Relaxed structures: P6422 TaSi2(10-10) on P3221 SiO2(01-11)

2 cells of TaSi2(10-10) on 2 of SiO2(01-11), with [1-210] along [2-1-10]; the film is strained by +4.4% and +2.2% in the plane and −1.2% along its normal. The learned potential PET-MAD placed the film on the substrate, for up to three pairs of terminations. DFT then relaxed up to 6 Å on each side of the interface, with the rest of the substrate held and the rest of the film rigid, and the same atoms of each slab alone.

The interface (72 O, 72 Si and 18 Ta atoms), relaxed in r2SCAN+rVV10:
162
Lattice="4.874 0 0 0 13.6808 0 0 0 44.8" pbc="T T F"
O 3.545 5.478 6.658
O 1.108 12.318 6.658
O 1.809 3.472 7.457
O 4.245 10.313 7.457
Si 2.731 4.816 7.772
Si 0.294 11.656 7.772
O 4.761 1.616 7.922
O 2.324 8.456 7.922
Si 1.31 2.265 8.343
Si 3.747 9.106 8.343
O 2.303 0.99 8.471
O 4.74 7.83 8.471
Si 3.807 0.562 8.628
O 1.646 5.864 8.561
Si 1.37 7.403 8.628
O 4.083 12.705 8.561
O 3.58 4.306 9.13
O 1.143 11.146 9.13
O 1.1 2.708 9.903
O 3.537 9.549 9.903
O 4.152 0.84 10.574
O 1.715 7.68 10.574
Si 3.594 4.703 10.662
Si 1.157 11.543 10.662
O 4.586 5.973 10.945
O 2.149 12.813 10.945
Si 0.173 2.236 11.095
Si 2.61 9.077 11.095
O 2.179 5.136 11.296
O 4.616 11.976 11.296
O 4.017 3.386 11.524
Si 1.16 6.329 11.516
O 1.58 10.226 11.524
Si 3.597 13.17 11.516
O 1.107 1.922 12.351
O 3.544 8.762 12.351
O 1.107 6.646 13.091
O 3.544 13.487 13.091
Si 1.132 2.183 13.946
Si 3.569 9.024 13.946
O 4.112 5.115 14.095
O 1.675 11.955 14.095
O 2.092 3.444 14.267
O 4.529 10.285 14.267
Si 0.173 6.402 14.382
Si 2.61 13.242 14.382
O 4.529 2.519 14.497
O 2.092 9.36 14.497
O 1.675 0.849 14.669
O 4.112 7.689 14.669
Si 3.569 3.78 14.818
Si 1.132 10.621 14.818
O 1.107 6.158 15.673
O 3.544 12.998 15.673
O 3.544 4.042 16.413
O 1.107 10.882 16.413
Si 1.132 6.419 17.268
Si 3.569 13.259 17.268
O 1.675 2.51 17.416
O 4.112 9.351 17.416
O 4.529 0.84 17.589
O 2.092 7.68 17.589
Si 2.61 3.797 17.704
Si 0.173 10.638 17.704
O 4.529 6.755 17.819
O 2.092 13.595 17.819
O 1.675 5.085 17.991
O 4.112 11.925 17.991
Si 1.132 1.176 18.139
Si 3.569 8.016 18.139
O 3.544 3.553 18.994
O 1.107 10.393 18.994
O 1.107 1.437 19.735
O 3.544 8.277 19.735
Si 3.637 3.912 20.562
Si 1.159 10.733 20.57
O 4.625 5.187 20.7
O 4.115 0.035 20.773
O 2.111 12.019 20.802
Si 0.217 1.292 21.06
O 1.756 6.839 21.09
Si 2.702 8.152 21.132
O 4.55 11.09 21.087
O 2.184 4.25 21.159
O 4.225 2.628 21.339
O 1.739 9.438 21.319
Si 3.573 12.339 21.399
Si 1.128 5.419 21.518
O 1.22 1.075 22.303
O 3.67 8.097 22.431
O 3.506 12.544 22.989
O 0.766 5.285 23.071
Si 1.206 1.341 23.902
Si 3.64 8.178 24.064
O 1.628 11.04 24.11
O 4.574 1.649 24.345
O 2.167 2.568 24.343
Si 2.581 12.329 24.272
Si 0.181 5.437 24.561
O 4.061 6.718 24.623
O 2.164 8.519 24.629
O 4.609 9.343 24.617
O 1.685 13.642 24.602
O 4.169 4.16 25.047
Si 1.227 9.786 25.094
Si 3.58 2.629 25.183
O 1.455 5.699 25.507
O 3.534 12.164 25.564
Ta 2.369 5.836 27.179
Ta 2.888 12.725 27.26
Si 3.375 1.677 27.368
Si 1.455 10.372 27.47
Si 1.49 3.514 27.82
Si 3.644 8.015 27.8
Si 0.022 5.875 28.297
Si 0.353 12.501 28.284
Ta 1.274 1.222 29.012
Ta 3.758 10.368 28.985
Ta 3.787 3.62 29.094
Ta 1.295 8.082 29.062
Si 2.512 5.834 29.898
Si 2.547 12.644 29.906
Si 3.701 1.251 30.336
Si 1.392 3.571 30.421
Si 3.681 8.078 30.415
Si 1.373 10.371 30.399
Ta 0.094 5.829 31.096
Ta 0.12 12.653 31.075
Si 1.371 1.277 31.694
Si 3.717 3.525 31.732
Si 1.361 8.112 31.723
Si 3.697 10.378 31.691
Si 2.53 5.828 32.422
Si 2.551 12.66 32.409
Ta 3.758 1.247 33.121
Ta 1.321 3.56 33.121
Ta 3.758 8.087 33.121
Ta 1.321 10.4 33.121
Si 0.102 5.823 33.878
Si 0.102 12.663 33.878
Si 1.261 1.239 34.474
Si 3.819 3.567 34.473
Si 1.261 8.079 34.474
Si 3.819 10.407 34.473
Ta 2.537 5.823 35.125
Ta 2.537 12.663 35.125
Si 3.817 1.317 35.708
Si 1.258 3.493 35.714
Si 3.817 8.158 35.708
Si 1.258 10.333 35.714
Si 0.103 5.823 36.513
Si 0.103 12.663 36.513
Ta 1.375 1.23 37.158
Ta 3.705 3.57 37.158
Ta 1.375 8.07 37.158
Ta 3.705 10.411 37.158
Si 2.54 5.819 37.849
Si 2.54 12.659 37.849
Si 3.908 1.068 38.182
Si 1.172 3.724 38.187
Si 3.908 7.909 38.182
Si 1.172 10.564 38.187

The strained slab of P6422 TaSi2(10-10) alone (36 Si and 18 Ta atoms), relaxed in r2SCAN+rVV10:
54
Lattice="4.874 0 0 0 13.6808 0 0 0 24" pbc="T T F"
Ta 2.521 5.851 6.555
Ta 2.521 12.692 6.555
Si 3.622 1.247 6.904
Si 1.421 3.615 6.904
Si 3.622 8.087 6.904
Si 1.421 10.456 6.904
Si 0.084 5.852 7.523
Si 0.084 12.693 7.523
Ta 1.288 1.277 8.246
Ta 3.754 3.586 8.246
Ta 1.288 8.117 8.246
Ta 3.754 10.427 8.246
Si 2.521 5.852 9.112
Si 2.521 12.692 9.112
Si 3.669 1.274 9.618
Si 1.373 3.589 9.618
Si 3.67 8.114 9.618
Si 1.373 10.43 9.618
Ta 0.084 5.852 10.327
Ta 0.084 12.692 10.327
Si 1.359 1.308 10.931
Si 3.684 3.555 10.931
Si 1.359 8.148 10.931
Si 3.684 10.396 10.931
Si 2.521 5.852 11.648
Si 2.521 12.692 11.648
Ta 3.739 1.275 12.349
Ta 1.303 3.588 12.348
Ta 3.739 8.115 12.349
Ta 1.303 10.429 12.348
Si 0.084 5.851 13.106
Si 0.084 12.691 13.106
Si 1.243 1.267 13.701
Si 3.801 3.595 13.7
Si 1.243 8.107 13.701
Si 3.801 10.435 13.7
Ta 2.519 5.851 14.352
Ta 2.519 12.692 14.352
Si 3.799 1.346 14.935
Si 1.24 3.521 14.941
Si 3.799 8.186 14.935
Si 1.24 10.361 14.941
Si 0.085 5.851 15.74
Si 0.085 12.691 15.74
Ta 1.357 1.258 16.385
Ta 3.687 3.598 16.385
Ta 1.357 8.099 16.385
Ta 3.687 10.439 16.385
Si 2.522 5.847 17.076
Si 2.522 12.687 17.076
Si 3.889 1.097 17.409
Si 1.154 3.752 17.415
Si 3.889 7.937 17.409
Si 1.154 10.592 17.415

The interface (72 O, 72 Si and 18 Ta atoms), relaxed in r2SCAN+rVV10:
162
Lattice="4.874 0 0 0 13.6808 0 0 0 44.8" pbc="T T F"
O 3.545 5.478 6.555
O 1.108 12.318 6.555
O 1.809 3.472 7.354
O 4.245 10.313 7.354
Si 2.731 4.816 7.67
Si 0.294 11.656 7.67
O 4.761 1.616 7.82
O 2.324 8.456 7.82
Si 1.31 2.265 8.24
Si 3.747 9.106 8.24
O 2.303 0.99 8.368
O 4.74 7.83 8.368
Si 3.807 0.562 8.525
O 1.646 5.864 8.459
Si 1.37 7.403 8.525
O 4.083 12.705 8.459
O 3.58 4.306 9.027
O 1.143 11.146 9.027
O 1.1 2.708 9.8
O 3.537 9.549 9.8
O 4.152 0.84 10.471
O 1.715 7.68 10.471
Si 3.594 4.703 10.559
Si 1.157 11.543 10.559
O 4.586 5.973 10.842
O 2.149 12.813 10.842
Si 0.173 2.236 10.993
Si 2.61 9.077 10.993
O 2.179 5.136 11.194
O 4.616 11.976 11.194
O 4.017 3.386 11.421
Si 1.16 6.329 11.413
O 1.58 10.226 11.421
Si 3.597 13.17 11.413
O 1.107 1.922 12.248
O 3.544 8.762 12.248
O 1.107 6.646 12.989
O 3.544 13.487 12.989
Si 1.132 2.183 13.844
Si 3.569 9.024 13.844
O 4.112 5.115 13.992
O 1.675 11.955 13.992
O 2.092 3.444 14.164
O 4.529 10.285 14.164
Si 0.173 6.402 14.279
Si 2.61 13.242 14.279
O 4.529 2.519 14.394
O 2.092 9.36 14.394
O 1.675 0.849 14.566
O 4.112 7.689 14.566
Si 3.569 3.78 14.715
Si 1.132 10.621 14.715
O 1.107 6.158 15.57
O 3.544 12.998 15.57
O 3.544 4.042 16.31
O 1.107 10.882 16.31
Si 1.132 6.419 17.165
Si 3.569 13.259 17.165
O 1.675 2.51 17.314
O 4.112 9.351 17.314
O 4.529 0.84 17.486
O 2.092 7.68 17.486
Si 2.61 3.797 17.601
Si 0.173 10.638 17.601
O 4.529 6.755 17.716
O 2.092 13.595 17.716
O 1.675 5.085 17.888
O 4.112 11.925 17.888
Si 1.132 1.176 18.036
Si 3.569 8.016 18.036
O 3.544 3.553 18.891
O 1.107 10.393 18.891
O 1.107 1.437 19.632
O 3.544 8.277 19.632
Si 3.644 3.865 20.48
Si 1.123 10.684 20.489
O 4.014 13.626 20.52
O 4.638 5.118 20.749
O 2.065 11.959 20.775
Si 0.124 1.175 20.89
O 1.825 6.794 20.98
Si 2.731 8.132 21.017
O 4.518 11.047 21.031
O 2.182 4.195 21.05
O 4.179 2.529 21.206
O 1.726 9.385 21.221
Si 3.535 12.307 21.329
Si 1.194 5.396 21.47
O 3.889 8.111 22.148
O 0.921 0.761 22.222
O 3.506 12.622 22.912
O 1.014 5.395 23.07
Si 0.941 1.177 23.786
Si 3.796 8.199 23.766
O 1.868 2.489 23.886
O 3.771 4.114 24.046
O 2.242 8.504 24.049
Si 4.811 5.325 24.263
O 1.848 11.116 24.255
Si 2.755 12.452 24.337
O 4.348 1.54 24.385
O 4.067 6.745 24.378
O 4.747 9.339 24.431
O 1.695 13.666 24.592
Si 3.241 2.726 24.719
Si 1.434 9.661 24.85
O 3.918 12.412 25.474
O 0.613 5.088 25.703
Si 2.657 2.737 27.053
Si 2.179 9.577 27.069
Si 4.383 12.331 27.073
Si 4.827 5.354 27.213
Si 1.123 0.615 27.699
Si 1.12 7.489 27.863
Ta 4.659 9.812 28.437
Ta 0.035 2.882 28.505
Ta 2.414 5.118 28.451
Ta 2.2 11.976 28.491
Si 3.567 0.596 28.986
Si 3.559 7.464 29.124
Si 2.473 2.853 29.803
Si 4.737 5.161 29.849
Si 2.342 9.698 29.81
Si 4.641 12.026 29.826
Ta 1.11 0.614 30.451
Ta 1.108 7.45 30.537
Si 4.744 2.872 31.123
Si 2.407 5.151 31.092
Si 4.679 9.731 31.094
Si 2.347 12.003 31.112
Si 3.544 0.596 31.736
Si 3.541 7.44 31.749
Ta 2.327 2.865 32.512
Ta 4.764 5.179 32.513
Ta 2.327 9.706 32.512
Ta 4.764 12.019 32.513
Si 1.11 0.602 33.26
Si 1.11 7.442 33.26
Si 4.835 2.884 33.89
Si 2.259 5.163 33.892
Si 4.835 9.724 33.89
Si 2.259 12.003 33.892
Ta 3.544 0.605 34.528
Ta 3.544 7.445 34.528
Si 2.282 2.897 35.195
Si 4.81 5.151 35.195
Si 2.282 9.738 35.195
Si 4.81 11.991 35.195
Si 1.113 0.603 35.735
Si 1.113 7.443 35.735
Ta 4.771 2.86 36.581
Ta 2.323 5.184 36.582
Ta 4.771 9.7 36.581
Ta 2.323 12.024 36.582
Si 3.543 0.605 37.35
Si 3.543 7.445 37.35
Si 2.223 2.872 37.897
Si 4.872 5.176 37.893
Si 2.223 9.712 37.897
Si 4.872 12.016 37.893
Ta 1.102 0.607 38.279
Ta 1.102 7.447 38.279

The strained slab of P6422 TaSi2(10-10) alone (36 Si and 18 Ta atoms), relaxed in r2SCAN+rVV10:
54
Lattice="4.874 0 0 0 13.6808 0 0 0 24" pbc="T T F"
Si 2.443 2.648 6.5
Si 4.629 5.384 6.498
Si 2.443 9.488 6.5
Si 4.629 12.225 6.498
Si 1.097 0.597 6.954
Si 1.098 7.437 6.954
Ta 4.797 2.877 7.58
Ta 2.275 5.158 7.58
Ta 4.797 9.718 7.58
Ta 2.275 11.998 7.58
Si 3.535 0.597 8.301
Si 3.535 7.438 8.301
Si 2.375 2.881 8.985
Si 4.696 5.156 8.985
Si 2.375 9.721 8.985
Si 4.696 11.996 8.985
Ta 1.099 0.598 9.664
Ta 1.099 7.439 9.664
Si 4.701 2.866 10.251
Si 2.369 5.171 10.251
Si 4.701 9.707 10.251
Si 2.369 12.011 10.251
Si 3.536 0.598 10.915
Si 3.536 7.439 10.915
Ta 2.317 2.861 11.652
Ta 4.753 5.175 11.652
Ta 2.317 9.702 11.652
Ta 4.753 12.015 11.652
Si 1.1 0.598 12.4
Si 1.1 7.438 12.4
Si 4.825 2.88 13.029
Si 2.249 5.159 13.031
Si 4.825 9.72 13.029
Si 2.249 11.999 13.031
Ta 3.534 0.601 13.667
Ta 3.534 7.441 13.667
Si 2.272 2.893 14.334
Si 4.8 5.147 14.334
Si 2.272 9.734 14.334
Si 4.8 11.987 14.334
Si 1.103 0.598 14.875
Si 1.103 7.439 14.875
Ta 4.76 2.856 15.72
Ta 2.312 5.18 15.721
Ta 4.76 9.696 15.72
Ta 2.312 12.02 15.721
Si 3.533 0.601 16.489
Si 3.533 7.441 16.489
Si 2.213 2.868 17.037
Si 4.862 5.172 17.032
Si 2.213 9.708 17.037
Si 4.862 12.012 17.032
Ta 1.092 0.603 17.418
Ta 1.092 7.443 17.418
